Relaxed structures: F-43m BeSe(110) on R3m InGaZnO4(11-20)

8 cells of BeSe(110) on 3 of InGaZnO4(11-20), with [1-1-1] along [1-10-1]; the film is strained by +1.6% and −3.4% in the plane and +0.1% along its normal. The learned potential PET-MAD placed the film on the substrate, for up to three pairs of terminations. DFT then relaxed up to 6 Å on each side of the interface, with the rest of the substrate held and the rest of the film rigid, and the same atoms of each slab alone.

The interface (80 Be, 33 Ga, 33 In, 132 O, 80 Se and 33 Zn atoms), relaxed in r2SCAN+rVV10:
391
Lattice="1.911 8.5737 0 -17.1989 0 0 0 0 48" pbc="T T F"
O -13.31 4.18 6.521
O -7.577 4.18 6.521
O -1.844 4.18 6.521
O -11.153 2.14 6.632
O -5.42 2.14 6.632
O 0.313 2.14 6.632
O -13.363 7.833 6.551
O -7.63 7.833 6.551
O -1.897 7.833 6.551
O -15.416 5.733 6.664
O -9.683 5.733 6.664
O -3.95 5.733 6.664
In -15.264 3.436 6.779
In -9.531 3.436 6.779
In -3.798 3.436 6.779
Ga -13.57 6.018 6.793
Ga -7.837 6.018 6.793
Ga -2.104 6.018 6.793
Zn -16.832 0.28 6.89
Zn -11.1 0.28 6.89
Zn -5.367 0.28 6.89
O -14.285 2 8.192
O -8.553 2 8.192
O -2.82 2 8.192
In -12.397 3.05 8.193
In -6.665 3.05 8.193
In -0.932 3.05 8.193
O -10.439 8.067 8.16
O -4.706 8.067 8.16
O 1.027 8.067 8.16
Zn -12.371 8.566 8.174
Zn -6.638 8.566 8.174
Zn -0.905 8.566 8.174
O -12.428 6.097 8.337
Ga -10.542 6.088 8.273
O -6.696 6.097 8.337
Ga -4.809 6.088 8.273
O -0.963 6.097 8.337
Ga 0.924 6.088 8.273
O -10.586 4.138 8.506
O -4.853 4.138 8.506
O 0.88 4.138 8.506
O -11.488 1.94 9.922
O -5.755 1.94 9.922
O -0.022 1.94 9.922
In -15.287 2.963 9.949
In -9.554 2.963 9.949
In -3.821 2.963 9.949
O -13.411 4.095 9.916
O -7.678 4.095 9.916
O -1.945 4.095 9.916
O -15.283 6.177 9.931
O -9.55 6.177 9.931
O -3.817 6.177 9.931
O -13.33 8.072 9.886
O -7.597 8.072 9.886
O -1.864 8.072 9.886
Zn -15.267 8.552 9.942
Zn -9.534 8.552 9.942
Zn -3.801 8.552 9.942
Ga -13.383 6.053 9.953
Ga -7.65 6.053 9.953
Ga -1.917 6.053 9.953
Zn -14.332 0.006 11.578
Zn -8.599 0.006 11.578
Zn -2.866 0.006 11.578
O -14.332 1.974 11.578
O -8.599 1.974 11.578
O -2.867 1.974 11.578
In -12.421 3.033 11.578
In -6.688 3.033 11.578
In -0.956 3.033 11.578
O -16.243 4.107 11.578
O -10.51 4.107 11.578
O -4.777 4.107 11.578
O -12.421 6.074 11.578
Ga -10.51 6.055 11.578
O -6.688 6.074 11.578
Ga -4.777 6.055 11.578
O -0.956 6.074 11.578
Ga 0.956 6.055 11.578
O -10.51 8.024 11.578
O -4.777 8.024 11.578
O 0.956 8.024 11.578
Zn -11.466 0.006 13.233
Zn -5.733 0.006 13.233
Zn 0 0.006 13.233
O -11.466 1.974 13.233
O -5.733 1.974 13.233
O 0 1.974 13.233
In -15.288 3.033 13.233
In -9.555 3.033 13.233
In -3.822 3.033 13.233
O -13.377 4.107 13.233
O -7.644 4.107 13.233
O -1.911 4.107 13.233
O -15.288 6.074 13.233
Ga -13.377 6.055 13.233
O -9.555 6.074 13.233
Ga -7.644 6.055 13.233
O -3.822 6.074 13.233
Ga -1.911 6.055 13.233
O -13.377 8.024 13.233
O -7.644 8.024 13.233
O -1.911 8.024 13.233
Zn -14.332 0.006 14.888
Zn -8.599 0.006 14.888
Zn -2.866 0.006 14.888
O -14.332 1.974 14.888
O -8.599 1.974 14.888
O -2.867 1.974 14.888
In -12.421 3.033 14.888
In -6.688 3.033 14.888
In -0.956 3.033 14.888
O -16.243 4.107 14.888
O -10.51 4.107 14.888
O -4.777 4.107 14.888
O -12.421 6.074 14.888
Ga -10.51 6.055 14.888
O -6.688 6.074 14.888
Ga -4.777 6.055 14.888
O -0.956 6.074 14.888
Ga 0.956 6.055 14.888
O -10.51 8.024 14.888
O -4.777 8.024 14.888
O 0.956 8.024 14.888
Zn -11.466 0.006 16.543
Zn -5.733 0.006 16.543
Zn 0 0.006 16.543
O -11.466 1.974 16.543
O -5.733 1.974 16.543
O 0 1.974 16.543
In -15.288 3.033 16.543
In -9.555 3.033 16.543
In -3.822 3.033 16.543
O -13.377 4.107 16.543
O -7.644 4.107 16.543
O -1.911 4.107 16.543
O -15.288 6.074 16.543
Ga -13.377 6.055 16.543
O -9.555 6.074 16.543
Ga -7.644 6.055 16.543
O -3.822 6.074 16.543
Ga -1.911 6.055 16.543
O -13.377 8.024 16.543
O -7.644 8.024 16.543
O -1.911 8.024 16.543
Zn -14.332 0.006 18.198
Zn -8.599 0.006 18.198
Zn -2.866 0.006 18.198
O -14.332 1.974 18.198
O -8.599 1.974 18.198
O -2.867 1.974 18.198
In -12.421 3.033 18.198
In -6.688 3.033 18.198
In -0.956 3.033 18.198
O -16.243 4.107 18.198
O -10.51 4.107 18.198
O -4.777 4.107 18.198
O -12.421 6.074 18.198
Ga -10.51 6.055 18.198
O -6.688 6.074 18.198
Ga -4.777 6.055 18.198
O -0.956 6.074 18.198
Ga 0.956 6.055 18.198
O -10.51 8.024 18.198
O -4.777 8.024 18.198
O 0.956 8.024 18.198
O -3.76 6.091 19.722
Zn -17.123 0.014 19.806
O -11.475 1.903 19.847
O -5.653 1.936 19.796
O 0.071 1.967 19.843
In -9.558 2.978 19.822
Ga -7.634 6 19.84
O -15.212 6.131 19.77
O -9.526 6.066 19.791
Zn -9.527 8.528 19.846
Zn -3.808 8.558 19.846
In -15.219 3.053 19.851
In -3.763 3.078 19.861
O -7.64 4.037 19.898
O -13.325 4.085 19.926
O -1.832 4.111 19.917
Ga -13.32 6.028 19.857
Ga -1.869 6.055 19.88
O -7.62 8.008 19.901
O -13.303 8.072 19.921
O -1.88 8.087 19.898
Ga -4.744 6.078 21.335
Zn -2.799 0.232 21.442
O -10.63 3.992 21.392
O -16.246 4.092 21.424
O -6.598 6.026 21.399
O -12.272 6.172 21.419
O -0.746 6.245 21.392
Ga 1.084 6.17 21.416
O -8.604 1.97 21.549
In -6.579 2.814 21.503
O -4.836 4.04 21.459
Ga -10.411 6.021 21.452
O -4.833 8.019 21.483
O 1.031 8.185 21.529
Zn -14.268 0.074 21.576
In -0.758 2.945 21.576
O -10.43 8.028 21.576
Zn -6.749 8.541 21.61
O -14.232 2.092 21.683
O -2.713 2.206 21.673
In -12.266 2.777 21.68
O -3.225 5.768 22.266
O -9.164 5.546 22.677
O -14.903 5.768 22.681
In -9.359 3.359 23.009
Ga -13.19 6.182 23.029
Ga -1.719 6.489 22.97
In -3.436 3.851 23.101
Ga -7.394 5.777 23.07
O -2.131 8.303 23.12
In -15.006 3.616 23.15
Zn -0.131 0.154 23.276
O -6.004 1.778 23.263
O -13.496 8.031 23.281
Zn -9.558 8.311 23.316
Zn -4.207 8.441 23.339
O -11.18 1.71 23.408
O 0.072 2.132 23.434
O -7.223 3.944 23.417
O -7.646 7.629 23.37
O -12.808 4.442 23.617
O -1.445 4.872 23.787
Be -6.609 2.759 24.267
Be -3.52 0.453 24.409
Se -5.062 6.428 24.614
Be -12.921 8.281 24.729
Be -6.914 7.659 24.769
Be -10.652 1.816 24.91
Be 0.482 2.457 24.93
Be -12.042 4.707 24.94
Se -11.127 7.077 24.855
Se 0.12 7.858 24.884
Se -8.46 1.12 25.097
Se -14.535 1.764 25.062
Se -3.74 2.509 25.135
Be -0.823 5.29 25.094
Se -10.111 3.9 25.337
Se -16.066 4.616 25.318
Se -5.3 0.07 26.699
Se -6.704 3.374 26.7
Se -8.112 6.603 26.667
Be -3.978 6.563 26.739
Se -14.258 7.542 26.716
Se -11.593 1.118 26.818
Se -0.593 2.075 26.829
Be -2.484 3.182 26.845
Se -2.083 5.365 26.846
Be -10.078 7.544 26.828
Be 0.97 8.493 26.849
Be -7.201 1.25 26.893
Be -13.467 2.231 26.907
Se -12.979 4.367 26.914
Be -8.589 4.441 26.878
Be -14.853 5.42 26.945
Se -8.412 0.613 28.642
Be -4.169 0.55 28.566
Be -10.336 1.669 28.612
Be -16.575 2.707 28.611
Se -3.668 2.704 28.647
Se -9.825 3.829 28.647
Be -5.565 3.824 28.575
Be -0.828 5.931 28.632
Se -5.089 5.972 28.584
Se -11.263 7.022 28.624
Be -7.01 7.045 28.585
Be -13.198 8.07 28.599
Se -0.307 8.056 28.61
Se -14.655 1.654 28.66
Se -16.102 4.872 28.676
Be -11.742 4.889 28.666
Se -5.315 0.058 30.44
Be -1.032 0.052 30.44
Se -11.525 1.129 30.44
Be -7.243 1.123 30.44
Be -13.454 2.195 30.44
Se -0.537 2.201 30.44
Se -6.748 3.273 30.44
Be -2.466 3.267 30.44
Se -12.958 4.344 30.44
Be -8.676 4.339 30.44
Be -14.887 5.41 30.44
Se -1.97 5.416 30.44
Se -8.181 6.488 30.44
Be -3.899 6.482 30.44
Se -14.392 7.559 30.44
Be -10.11 7.554 30.44
Se -8.42 0.593 32.263
Be -4.138 0.588 32.264
Se -14.631 1.665 32.263
Be -10.348 1.659 32.264
Be -16.559 2.731 32.264
Se -3.643 2.737 32.263
Se -9.853 3.808 32.263
Be -5.571 3.803 32.264
Se -16.064 4.88 32.263
Be -11.782 4.874 32.264
Be -0.793 5.946 32.264
Se -5.076 5.952 32.263
Se -11.286 7.024 32.263
Be -7.004 7.018 32.264
Be -13.215 8.089 32.264
Se -0.298 8.095 32.263
Se -5.315 0.058 34.087
Be -1.032 0.052 34.087
Se -11.525 1.129 34.087
Be -7.243 1.123 34.087
Be -13.454 2.195 34.087
Se -0.537 2.201 34.087
Se -6.748 3.273 34.087
Be -2.466 3.267 34.087
Se -12.958 4.344 34.087
Be -8.676 4.339 34.087
Be -14.887 5.41 34.087
Se -1.97 5.416 34.087
Se -8.181 6.488 34.087
Be -3.899 6.482 34.087
Se -14.392 7.559 34.087
Be -10.11 7.554 34.087
Se -8.42 0.593 35.911
Be -4.138 0.588 35.911
Se -14.631 1.665 35.911
Be -10.348 1.659 35.911
Be -16.559 2.731 35.911
Se -3.643 2.737 35.911
Se -9.853 3.808 35.911
Be -5.571 3.803 35.911
Se -16.064 4.88 35.911
Be -11.782 4.874 35.911
Be -0.793 5.946 35.911
Se -5.076 5.952 35.911
Se -11.286 7.024 35.911
Be -7.004 7.018 35.911
Be -13.215 8.089 35.911
Se -0.298 8.095 35.911
Se -5.308 0.062 37.731
Be -1.028 0.055 37.709
Se -11.518 1.134 37.731
Be -7.239 1.127 37.709
Be -13.449 2.198 37.709
Se -0.53 2.206 37.731
Se -6.741 3.278 37.731
Be -2.461 3.27 37.709
Se -12.951 4.349 37.731
Be -8.672 4.342 37.709
Be -14.883 5.413 37.709
Se -1.963 5.421 37.731
Se -8.174 6.493 37.731
Be -3.894 6.485 37.709
Se -14.385 7.564 37.731
Be -10.105 7.557 37.709
Se -8.427 0.594 39.534
Se -14.637 1.666 39.534
Se -3.649 2.737 39.534
Se -9.86 3.809 39.534
Se -16.07 4.881 39.534
Se -5.082 5.953 39.534
Se -11.293 7.024 39.534
Se -0.305 8.096 39.534
Be -4.149 0.585 39.6
Be -10.36 1.657 39.6
Be -16.57 2.729 39.6
Be -5.582 3.801 39.6
Be -11.793 4.872 39.6
Be -0.805 5.944 39.6
Be -7.015 7.016 39.6
Be -13.226 8.087 39.6
Be -0.696 0.209 40.915
Be -6.907 1.28 40.915
Be -13.117 2.352 40.915
Be -2.129 3.424 40.915
Be -8.34 4.496 40.915
Be -14.55 5.567 40.915
Be -3.562 6.639 40.915
Be -9.773 7.711 40.915
Se -5.24 0.096 41.478
Se -11.451 1.168 41.478
Se -0.462 2.24 41.478
Se -6.673 3.312 41.478
Se -12.884 4.383 41.478
Se -1.896 5.455 41.478
Se -8.106 6.527 41.478
Se -14.317 7.598 41.478

The strained slab of F-43m BeSe(110) alone (80 Be and 80 Se atoms), relaxed in r2SCAN+rVV10:
160
Lattice="1.911 8.5737 0 -17.1989 0 0 0 0 30.24" pbc="T T F"
Se -8.335 0.634 6.806
Se -14.546 1.706 6.806
Se -3.558 2.778 6.806
Se -9.769 3.849 6.806
Se -15.98 4.921 6.807
Se -4.991 5.993 6.806
Se -11.202 7.064 6.806
Se -0.214 8.136 6.807
Be -3.801 0.742 7.363
Be -10.012 1.813 7.363
Be -16.223 2.885 7.363
Be -5.235 3.957 7.363
Be -11.445 5.028 7.363
Be -0.457 6.1 7.363
Be -6.668 7.172 7.363
Be -12.879 8.243 7.363
Be -1.028 0.058 8.682
Be -7.239 1.129 8.682
Be -13.45 2.201 8.682
Be -2.462 3.273 8.682
Be -8.672 4.345 8.682
Be -14.883 5.416 8.682
Be -3.895 6.488 8.682
Be -10.105 7.56 8.682
Se -5.308 0.065 8.755
Se -11.519 1.137 8.755
Se -0.531 2.208 8.755
Se -6.742 3.28 8.755
Se -12.952 4.352 8.755
Se -1.964 5.424 8.755
Se -8.175 6.495 8.755
Se -14.385 7.567 8.755
Se -8.399 0.609 10.557
Be -4.123 0.6 10.584
Se -14.609 1.681 10.557
Be -10.333 1.671 10.584
Be -16.544 2.743 10.584
Se -3.621 2.752 10.557
Se -9.832 3.824 10.557
Be -5.556 3.815 10.584
Se -16.043 4.896 10.557
Be -11.766 4.887 10.584
Se -5.054 5.967 10.557
Be -0.778 5.958 10.584
Se -11.265 7.039 10.557
Be -6.989 7.03 10.584
Be -13.2 8.102 10.584
Se -0.277 8.111 10.557
Se -5.305 0.069 12.385
Be -1.022 0.064 12.385
Se -11.515 1.141 12.385
Be -7.233 1.135 12.385
Be -13.444 2.207 12.385
Se -0.527 2.213 12.385
Se -6.738 3.285 12.385
Be -2.456 3.279 12.385
Se -12.948 4.356 12.385
Be -8.666 4.351 12.385
Be -14.877 5.422 12.385
Se -1.96 5.428 12.385
Se -8.171 6.5 12.385
Be -3.889 6.494 12.385
Se -14.382 7.571 12.385
Be -10.1 7.566 12.385
Se -8.41 0.605 14.209
Be -4.128 0.6 14.209
Se -14.621 1.677 14.209
Be -10.338 1.671 14.209
Be -16.549 2.743 14.209
Se -3.632 2.749 14.209
Se -9.843 3.82 14.209
Be -5.561 3.815 14.209
Se -16.054 4.892 14.209
Be -11.772 4.886 14.209
Se -5.066 5.964 14.209
Be -0.783 5.958 14.209
Se -11.276 7.035 14.209
Be -6.994 7.03 14.209
Be -13.205 8.101 14.209
Se -0.288 8.107 14.209
Se -5.305 0.069 16.032
Be -1.022 0.064 16.032
Se -11.515 1.141 16.032
Be -7.233 1.135 16.032
Be -13.444 2.207 16.032
Se -0.527 2.213 16.032
Se -6.738 3.285 16.032
Be -2.456 3.279 16.032
Se -12.948 4.356 16.032
Be -8.666 4.351 16.032
Be -14.877 5.422 16.032
Se -1.96 5.428 16.032
Se -8.171 6.5 16.032
Be -3.889 6.494 16.032
Se -14.382 7.571 16.032
Be -10.1 7.566 16.032
Se -8.41 0.605 17.856
Be -4.128 0.6 17.856
Se -14.621 1.677 17.856
Be -10.338 1.671 17.856
Be -16.549 2.743 17.856
Se -3.632 2.749 17.856
Se -9.843 3.82 17.856
Be -5.561 3.815 17.856
Se -16.054 4.892 17.856
Be -11.772 4.886 17.856
Se -5.066 5.964 17.856
Be -0.783 5.958 17.856
Se -11.276 7.035 17.856
Be -6.994 7.03 17.856
Be -13.205 8.101 17.856
Se -0.288 8.107 17.856
Se -5.298 0.074 19.676
Be -1.018 0.067 19.654
Se -11.508 1.146 19.676
Be -7.229 1.138 19.654
Be -13.439 2.21 19.654
Se -0.52 2.218 19.676
Se -6.731 3.289 19.676
Be -2.451 3.282 19.654
Se -12.941 4.361 19.676
Be -8.662 4.354 19.654
Be -14.873 5.425 19.654
Se -1.953 5.433 19.676
Se -8.164 6.505 19.676
Be -3.884 6.497 19.654
Se -14.375 7.576 19.676
Be -10.095 7.569 19.654
Se -8.416 0.606 21.479
Be -4.139 0.597 21.545
Se -14.627 1.678 21.479
Be -10.35 1.669 21.545
Be -16.56 2.741 21.545
Se -3.639 2.749 21.479
Se -9.85 3.821 21.479
Be -5.572 3.812 21.545
Se -16.061 4.893 21.479
Be -11.783 4.884 21.545
Se -5.072 5.965 21.479
Be -0.795 5.956 21.545
Se -11.283 7.036 21.479
Be -7.005 7.027 21.545
Be -13.216 8.099 21.545
Se -0.295 8.108 21.479
Be -0.686 0.221 22.86
Be -6.896 1.292 22.86
Be -13.107 2.364 22.86
Be -2.119 3.436 22.86
Be -8.33 4.508 22.86
Be -14.54 5.579 22.86
Be -3.552 6.651 22.86
Be -9.763 7.723 22.86
Se -5.23 0.108 23.424
Se -11.441 1.18 23.424
Se -0.452 2.252 23.424
Se -6.663 3.323 23.424
Se -12.874 4.395 23.424
Se -1.886 5.467 23.424
Se -8.096 6.539 23.424
Se -14.307 7.61 23.424
